Relaxed structures: amorphous In61Zn39 oxide

A learned potential made each cell by melting and quenching, and DFT then relaxed it at 0 K.

A cell of the glass, with its volume free (In26O56Zn17), relaxed in r2SCAN+rVV10:
99
Lattice="10.917 0 0 0 10.917 0 0 0 10.917" pbc="T T T"
O 1.985 0.184 0.107
O 10.203 1.315 0.227
O 2.01 5.996 0.192
O 7.01 7.187 0.204
O 6.424 9.901 0.591
O 7.103 4.294 0.751
In 0.213 4.953 0.843
O 9.927 6.666 0.805
O 3.509 8.497 0.818
Zn 5.747 0.715 1.06
In 8.412 2.497 1.083
In 2.599 1.995 1.151
Zn 8.172 6.042 1.336
In 5.506 8.141 1.306
O 4.818 6.036 1.373
Zn 8.25 9.787 1.423
O 0.333 9.678 1.632
In 2.415 9.856 1.828
Zn 10.557 0.579 2.079
O 3.655 3.525 2.127
In 2.965 5.498 2.131
Zn 10.478 7.934 2.149
O 8.676 0.623 2.273
Zn 6.012 4.748 2.298
O 3.526 0.654 2.589
O 6.386 1.667 2.609
O 1.035 4.861 2.713
O 1.031 1.679 2.844
O 8.775 8.673 2.893
O 9.201 3.486 2.953
O 7.481 5.964 3.145
O 5.628 8.465 3.349
In 4.682 2.324 3.494
In 0.115 3.297 3.891
O 0.278 7.485 3.866
Zn 7.357 7.747 3.906
O 2.368 9.541 3.974
In 7.748 0.979 4.134
O 5.704 4.048 4.056
O 3.264 6.374 4.064
In 2.136 0.626 4.383
In 3.955 8.369 4.491
In 7.906 4.498 4.609
Zn 1.31 6.213 4.78
In 10.016 8.843 4.828
Zn 4.74 5.456 4.981
O 9.285 10.819 5.103
O 3.682 1.821 5.247
O 8.041 2.59 5.425
O 6.257 0.033 5.46
O 1.002 4.351 5.451
O 8.144 8.24 5.643
O 0.838 1.662 5.665
O 9.194 5.556 5.892
O 6.42 5.652 6.02
O 4.307 7.764 6.386
O 0.324 9.466 6.427
Zn 7.566 9.905 6.497
In 2.296 2.999 6.605
O 3.764 4.611 6.6
In 10.445 0.405 6.83
In 5.072 1.026 6.81
O 1.32 6.715 6.865
In 10.752 5.132 7.179
Zn 3.156 6.391 7.222
In 7.905 6.782 7.162
Zn 8.166 2.218 7.312
In 5.63 4.386 7.508
O 8.447 0.283 7.788
O 6.266 2.456 7.802
Zn 1.199 8.494 7.773
O 3.372 1.693 7.879
O 9.568 3.346 8.067
O 7.01 8.575 8.12
In 4.921 8.556 8.204
O 1.333 4.001 8.283
O 0.531 0.712 8.642
O 9.56 6.366 8.56
O 2.953 9.202 8.648
O 5.334 10.663 8.566
O 7.029 5.387 8.69
O 4.02 6.662 9.096
Zn 8.691 4.693 9.325
In 3.258 0.246 9.354
O 4.715 4.055 9.533
In 7.367 10.42 9.514
In 10.909 2.544 9.551
In 2.751 4.624 9.683
O 0.643 8.424 9.679
Zn 5.687 2.355 9.766
Zn 9.729 7.658 9.985
Zn 2.49 7.794 10.207
In 5.805 5.655 10.399
In 0.05 10.375 10.35
O 7.211 1.457 10.538
O 9.028 9.467 10.474
O 4.32 1.429 10.821
O 9.66 3.918 10.769
O 1.534 3.323 10.874
